Relaxed structures from a DFT study of the etch step (*Si)GeHCl2 + HCl(g) → *SiH + GeHCl3(g) (HCl breaking the last Ge-Si back bond) on Si(111), with one H on each top Si atom

They can include metastable forms, forms that only their symmetry keeps from distorting, and reference structures, such as a clean host or a free molecule. Many lattices were held, and may come from another functional. Learned potentials proposed many of the starting structures, and made any amorphous part.

A slab (3 Cl, 1 Ge, 19 H and 54 Si atoms), relaxed in r2SCAN+rVV10 with the first 27 atoms held:
77
Lattice="11.531 0 0 -5.7655 9.9861 0 0 0 27.5" pbc="T T F"
H 1.922 1.11 6
H 5.765 1.11 6
H 9.609 1.11 6
H 0 4.438 6
H 3.844 4.438 6
H 7.687 4.438 6
H -1.922 7.767 6
H 1.922 7.767 6
H 5.766 7.767 6
Si 1.922 1.11 7.496
Si 5.765 1.11 7.496
Si 9.609 1.11 7.496
Si 0 4.438 7.496
Si 3.844 4.438 7.496
Si 7.687 4.438 7.496
Si -1.922 7.767 7.496
Si 1.922 7.767 7.496
Si 5.766 7.767 7.496
Si 0 0 8.28
Si 3.844 0 8.28
Si 7.687 0 8.28
Si -1.922 3.329 8.28
Si 1.922 3.329 8.28
Si 5.766 3.329 8.28
Si -3.844 6.657 8.28
Si 0 6.657 8.28
Si 3.844 6.657 8.28
Si 0 -0.001 10.627
Si 3.842 0.001 10.623
Si 7.688 0.001 10.623
Si 1.923 3.327 10.63
Si 5.768 3.331 10.633
Si 9.608 3.327 10.628
Si -0.001 6.651 10.623
Si 3.847 6.657 10.632
Si 7.687 6.656 10.631
Si 0 2.218 11.414
Si 3.847 2.219 11.416
Si 7.688 2.217 11.417
Si -1.921 5.545 11.413
Si 1.925 5.547 11.413
Si 5.766 5.548 11.436
Si -3.842 8.877 11.41
Si -0.001 8.872 11.387
Si 3.842 8.878 11.411
Si -0.006 8.868 13.721
Si 0 2.216 13.765
Si 3.851 2.199 13.772
Si 7.688 2.216 13.767
Si -1.924 5.548 13.762
Si 1.909 5.557 13.768
Si 5.789 5.56 13.802
Si -3.837 8.874 13.757
Si 3.841 8.878 13.76
Si 1.919 1.102 14.527
Si 5.778 1.081 14.518
Si 9.609 1.107 14.527
Si -0.006 4.434 14.527
Si 3.845 4.437 14.492
Si 7.705 4.426 14.549
Si -1.914 7.767 14.521
Si 1.91 7.782 14.516
Si 5.768 7.792 14.534
H 5.78 1.011 16.006
H 1.92 1.095 16.023
H 9.611 1.104 16.021
H -0.005 4.437 16.022
H 7.743 4.42 16.037
H -1.886 7.787 16.013
H 1.859 7.812 16.006
H 5.781 7.852 16.019
Ge 3.699 4.359 16.878
H 2.456 3.75 17.528
Cl 5.385 3.323 17.748
Cl 3.829 6.362 17.741
H 6.267 6.436 18.122
Cl 7.53 6.683 18.167

A slab (3 Cl, 1 Ge, 19 H and 54 Si atoms), relaxed in r2SCAN+rVV10 with the first 27 atoms held:
77
Lattice="11.531 0 0 -5.7655 9.9861 0 0 0 27.5" pbc="T T F"
H 1.922 1.11 6
H 5.765 1.11 6
H 9.609 1.11 6
H 0 4.438 6
H 3.844 4.438 6
H 7.687 4.438 6
H -1.922 7.767 6
H 1.922 7.767 6
H 5.766 7.767 6
Si 1.922 1.11 7.496
Si 5.765 1.11 7.496
Si 9.609 1.11 7.496
Si 0 4.438 7.496
Si 3.844 4.438 7.496
Si 7.687 4.438 7.496
Si -1.922 7.767 7.496
Si 1.922 7.767 7.496
Si 5.766 7.767 7.496
Si 0 0 8.28
Si 3.844 0 8.28
Si 7.687 0 8.28
Si -1.922 3.329 8.28
Si 1.922 3.329 8.28
Si 5.766 3.329 8.28
Si -3.844 6.657 8.28
Si 0 6.657 8.28
Si 3.844 6.657 8.28
Si 0 -0.001 10.627
Si 3.843 0 10.629
Si 7.687 -0.001 10.628
Si -1.922 3.329 10.626
Si 1.923 3.328 10.628
Si 5.765 3.327 10.629
Si -3.843 6.656 10.628
Si -0.001 6.657 10.627
Si 3.845 6.657 10.628
Si 0 2.219 11.409
Si 3.844 2.218 11.42
Si 7.689 2.219 11.412
Si -1.921 5.547 11.415
Si 1.922 5.548 11.41
Si 5.767 5.546 11.414
Si -3.843 8.874 11.412
Si 0 8.876 11.414
Si 3.845 8.876 11.412
Si -0.002 2.22 13.758
Si 3.846 2.217 13.774
Si 7.69 2.219 13.761
Si -1.922 5.546 13.765
Si 1.921 5.549 13.758
Si 5.77 5.547 13.765
Si -3.842 8.871 13.763
Si 0.001 8.876 13.764
Si 3.845 8.875 13.763
Si 1.917 1.105 14.517
Si 5.773 1.107 14.524
Si 9.61 1.108 14.522
Si 0.003 4.437 14.524
Si 3.844 4.443 14.518
Si 7.69 4.435 14.529
Si -1.919 7.764 14.528
Si 1.923 7.767 14.524
Si 5.767 7.766 14.525
H 1.894 1.097 16.012
H 5.792 1.101 16.016
H 9.613 1.111 16.018
H 0.014 4.43 16.021
H 7.694 4.436 16.024
H 3.839 4.465 16.014
H -1.921 7.758 16.022
H 1.923 7.765 16.019
H 5.767 7.766 16.02
H 2.758 2.805 17.624
Cl 3.96 0.135 18.335
Cl 5.646 3.148 18.412
Ge 3.735 2.232 18.631
Cl 3.056 2.559 20.616

A slab (3 Cl, 1 Ge, 19 H and 54 Si atoms), relaxed in r2SCAN+rVV10 with the first 27 atoms held:
77
Lattice="11.531 0 0 -5.7655 9.9861 0 0 0 27.5" pbc="T T F"
H 1.922 1.11 6
H 5.765 1.11 6
H 9.609 1.11 6
H 0 4.438 6
H 3.844 4.438 6
H 7.687 4.438 6
H -1.922 7.767 6
H 1.922 7.767 6
H 5.766 7.767 6
Si 1.922 1.11 7.496
Si 5.765 1.11 7.496
Si 9.609 1.11 7.496
Si 0 4.438 7.496
Si 3.844 4.438 7.496
Si 7.687 4.438 7.496
Si -1.922 7.767 7.496
Si 1.922 7.767 7.496
Si 5.766 7.767 7.496
Si 0 0 8.28
Si 3.844 0 8.28
Si 7.687 0 8.28
Si -1.922 3.329 8.28
Si 1.922 3.329 8.28
Si 5.766 3.329 8.28
Si -3.844 6.657 8.28
Si 0 6.657 8.28
Si 3.844 6.657 8.28
Si 0 0.002 10.627
Si 3.843 0.002 10.63
Si 7.688 0 10.625
Si -1.921 3.326 10.627
Si 1.923 3.326 10.632
Si 5.766 3.326 10.633
Si -3.844 6.66 10.623
Si 0.003 6.658 10.622
Si 3.845 6.656 10.63
Si 0.001 2.218 11.42
Si 3.845 2.22 11.431
Si 7.689 2.216 11.416
Si 1.923 5.545 11.415
Si 5.77 5.547 11.414
Si -1.921 5.551 11.391
Si -3.844 8.877 11.412
Si 0.001 8.875 11.405
Si 3.844 8.877 11.41
Si -1.921 5.556 13.728
Si -0.001 2.219 13.773
Si 3.845 2.197 13.795
Si 7.689 2.215 13.767
Si 1.905 5.551 13.77
Si 5.79 5.557 13.769
Si -3.841 8.875 13.761
Si -0.005 8.872 13.75
Si 3.843 8.877 13.758
Si 1.912 1.098 14.545
Si 5.779 1.092 14.537
Si 9.61 1.106 14.529
Si -0.023 4.441 14.523
Si 3.851 4.442 14.485
Si 7.714 4.436 14.517
Si -1.921 7.762 14.521
Si 1.92 7.773 14.522
Si 5.764 7.778 14.527
H 5.787 1.046 16.028
H 1.909 1.065 16.036
H 9.607 1.099 16.023
H 7.776 4.45 16.004
H -0.083 4.475 16.01
H -1.907 7.752 16.014
H 1.915 7.776 16.017
H 5.753 7.788 16.019
Ge 3.862 4.651 16.864
H 3.958 6.047 17.486
Cl 5.548 3.572 17.749
Cl 2.133 3.716 17.756
H 6.849 5.443 18.193
Cl 7.476 6.568 18.3

A slab (3 Cl, 1 Ge, 19 H and 54 Si atoms), relaxed in r2SCAN+rVV10 with the first 27 atoms held:
77
Lattice="11.531 0 0 -5.7655 9.9861 0 0 0 27.5" pbc="T T F"
H 1.922 1.11 6
H 5.765 1.11 6
H 9.609 1.11 6
H 0 4.438 6
H 3.844 4.438 6
H 7.687 4.438 6
H -1.922 7.767 6
H 1.922 7.767 6
H 5.766 7.767 6
Si 1.922 1.11 7.496
Si 5.765 1.11 7.496
Si 9.609 1.11 7.496
Si 0 4.438 7.496
Si 3.844 4.438 7.496
Si 7.687 4.438 7.496
Si -1.922 7.767 7.496
Si 1.922 7.767 7.496
Si 5.766 7.767 7.496
Si 0 0 8.28
Si 3.844 0 8.28
Si 7.687 0 8.28
Si -1.922 3.329 8.28
Si 1.922 3.329 8.28
Si 5.766 3.329 8.28
Si -3.844 6.657 8.28
Si 0 6.657 8.28
Si 3.844 6.657 8.28
Si 7.687 0 10.623
Si -1.92 3.328 10.624
Si 1.921 3.331 10.63
Si 5.767 3.329 10.63
Si 0.007 6.66 10.627
Si 3.845 6.653 10.633
Si 7.685 6.657 10.63
Si -5.763 9.984 10.625
Si -1.925 9.982 10.628
Si 0.001 2.217 11.408
Si 3.844 2.217 11.408
Si 7.69 2.217 11.408
Si 1.925 5.547 11.432
Si 5.766 5.544 11.43
Si -1.917 5.551 11.396
Si -3.845 8.874 11.423
Si 0 8.88 11.41
Si 3.844 8.877 11.402
Si -1.915 5.555 13.736
Si 3.841 8.878 13.745
Si -0.002 2.219 13.754
Si 3.843 2.208 13.759
Si 7.695 2.218 13.755
Si 1.907 5.559 13.795
Si 5.788 5.551 13.793
Si -3.843 8.872 13.778
Si -0.004 8.88 13.757
Si 1.915 1.11 14.528
Si 5.774 1.113 14.523
Si 9.613 1.105 14.519
Si -0.016 4.431 14.527
Si 3.847 4.437 14.505
Si 7.721 4.431 14.521
Si -1.916 7.763 14.529
Si 1.922 7.789 14.531
Si 5.753 7.776 14.531
H 1.911 1.123 16.023
H 5.772 1.118 16.018
H 9.613 1.101 16.013
H -0.06 4.414 16.017
H 7.789 4.417 16.009
H -1.898 7.744 16.021
H 1.926 7.837 16.02
H 5.713 7.793 16.021
Ge 3.797 4.232 16.9
H 3.63 2.828 17.486
Cl 5.63 4.956 17.835
Cl 2.228 5.417 17.792
H 6.663 7.184 18.211
Cl -4.051 8.156 18.412

A slab (3 Cl, 1 Ge, 19 H and 54 Si atoms), relaxed in r2SCAN+rVV10 with the first 27 atoms held:
77
Lattice="11.531 0 0 -5.7655 9.9861 0 0 0 27.5" pbc="T T F"
H 1.922 1.11 6
H 5.765 1.11 6
H 9.609 1.11 6
H 0 4.438 6
H 3.844 4.438 6
H 7.687 4.438 6
H -1.922 7.767 6
H 1.922 7.767 6
H 5.766 7.767 6
Si 1.922 1.11 7.496
Si 5.765 1.11 7.496
Si 9.609 1.11 7.496
Si 0 4.438 7.496
Si 3.844 4.438 7.496
Si 7.687 4.438 7.496
Si -1.922 7.767 7.496
Si 1.922 7.767 7.496
Si 5.766 7.767 7.496
Si 0 0 8.28
Si 3.844 0 8.28
Si 7.687 0 8.28
Si -1.922 3.329 8.28
Si 1.922 3.329 8.28
Si 5.766 3.329 8.28
Si -3.844 6.657 8.28
Si 0 6.657 8.28
Si 3.844 6.657 8.28
Si 3.841 0.001 10.622
Si 7.689 0.002 10.624
Si 11.529 -0.001 10.627
Si 1.923 3.328 10.63
Si 5.768 3.332 10.633
Si 9.608 3.327 10.629
Si 0 6.652 10.622
Si 3.847 6.657 10.632
Si 7.686 6.656 10.631
Si 0 2.218 11.415
Si 3.847 2.218 11.414
Si 7.687 2.218 11.419
Si -1.921 5.546 11.411
Si 1.925 5.548 11.415
Si 5.766 5.548 11.435
Si -3.843 8.877 11.41
Si -0.002 8.873 11.383
Si 3.842 8.877 11.415
Si 0 8.873 13.717
Si -0.001 2.215 13.767
Si 3.85 2.201 13.769
Si 7.688 2.217 13.771
Si -1.922 5.544 13.759
Si 1.915 5.557 13.769
Si 5.785 5.558 13.8
Si -3.846 8.874 13.758
Si 3.842 8.877 13.765
Si 1.92 1.103 14.527
Si 5.775 1.085 14.519
Si 9.609 1.106 14.53
Si -0.002 4.435 14.526
Si 3.846 4.434 14.5
Si 7.704 4.429 14.549
Si -1.913 7.769 14.5
Si 1.909 7.782 14.518
Si 5.765 7.784 14.543
H 5.775 1.01 16.007
H 1.923 1.096 16.023
H 9.611 1.104 16.024
H -0.006 4.439 16.022
H 7.747 4.432 16.037
H -1.872 7.795 15.997
H 1.849 7.819 16.006
H 5.784 7.826 16.031
Ge 3.698 4.349 16.883
H 2.478 3.661 17.502
Cl 5.412 3.347 17.742
Cl 3.723 6.339 17.731
H -2.933 7.201 17.744
Cl 7.534 6.688 18.24

A slab (3 Cl, 1 Ge, 19 H and 54 Si atoms), relaxed in r2SCAN+rVV10 with the first 27 atoms held:
77
Lattice="11.531 0 0 -5.7655 9.9861 0 0 0 27.5" pbc="T T F"
H 1.922 1.11 6
H 5.765 1.11 6
H 9.609 1.11 6
H 0 4.438 6
H 3.844 4.438 6
H 7.687 4.438 6
H -1.922 7.767 6
H 1.922 7.767 6
H 5.766 7.767 6
Si 1.922 1.11 7.496
Si 5.765 1.11 7.496
Si 9.609 1.11 7.496
Si 0 4.438 7.496
Si 3.844 4.438 7.496
Si 7.687 4.438 7.496
Si -1.922 7.767 7.496
Si 1.922 7.767 7.496
Si 5.766 7.767 7.496
Si 0 0 8.28
Si 3.844 0 8.28
Si 7.687 0 8.28
Si -1.922 3.329 8.28
Si 1.922 3.329 8.28
Si 5.766 3.329 8.28
Si -3.844 6.657 8.28
Si 0 6.657 8.28
Si 3.844 6.657 8.28
Si 3.842 0.002 10.621
Si 7.69 0.002 10.624
Si 11.529 -0.001 10.627
Si -1.922 3.327 10.628
Si 1.923 3.327 10.63
Si 5.769 3.332 10.632
Si 0.001 6.652 10.622
Si 3.848 6.657 10.632
Si 7.686 6.656 10.63
Si 0.001 2.219 11.415
Si 3.848 2.219 11.414
Si 7.688 2.218 11.42
Si -1.92 5.546 11.409
Si 1.926 5.547 11.416
Si 5.767 5.547 11.436
Si -3.842 8.878 11.408
Si 0 8.873 11.382
Si 3.844 8.876 11.418
Si 0.002 8.875 13.716
Si 0 2.216 13.768
Si 3.852 2.203 13.768
Si 7.69 2.216 13.771
Si -1.921 5.542 13.757
Si 1.916 5.556 13.771
Si 5.786 5.558 13.801
Si -3.845 8.876 13.756
Si 3.843 8.876 13.77
Si 1.923 1.105 14.526
Si 5.776 1.085 14.519
Si 9.611 1.107 14.533
Si -0.001 4.435 14.528
Si 3.847 4.435 14.502
Si 7.705 4.429 14.548
Si -1.912 7.77 14.493
Si 1.909 7.781 14.52
Si 5.768 7.784 14.545
H 5.773 1.007 16.007
H 1.927 1.099 16.021
H 9.612 1.107 16.027
H -0.007 4.442 16.023
H 7.751 4.432 16.035
H -1.867 7.796 15.992
H 1.84 7.819 16.009
H 5.794 7.824 16.034
Ge 3.706 4.352 16.886
H 2.494 3.656 17.511
H -2.949 7.17 17.51
Cl 5.434 3.362 17.728
Cl 3.723 6.344 17.73
Cl 7.635 6.637 18.191
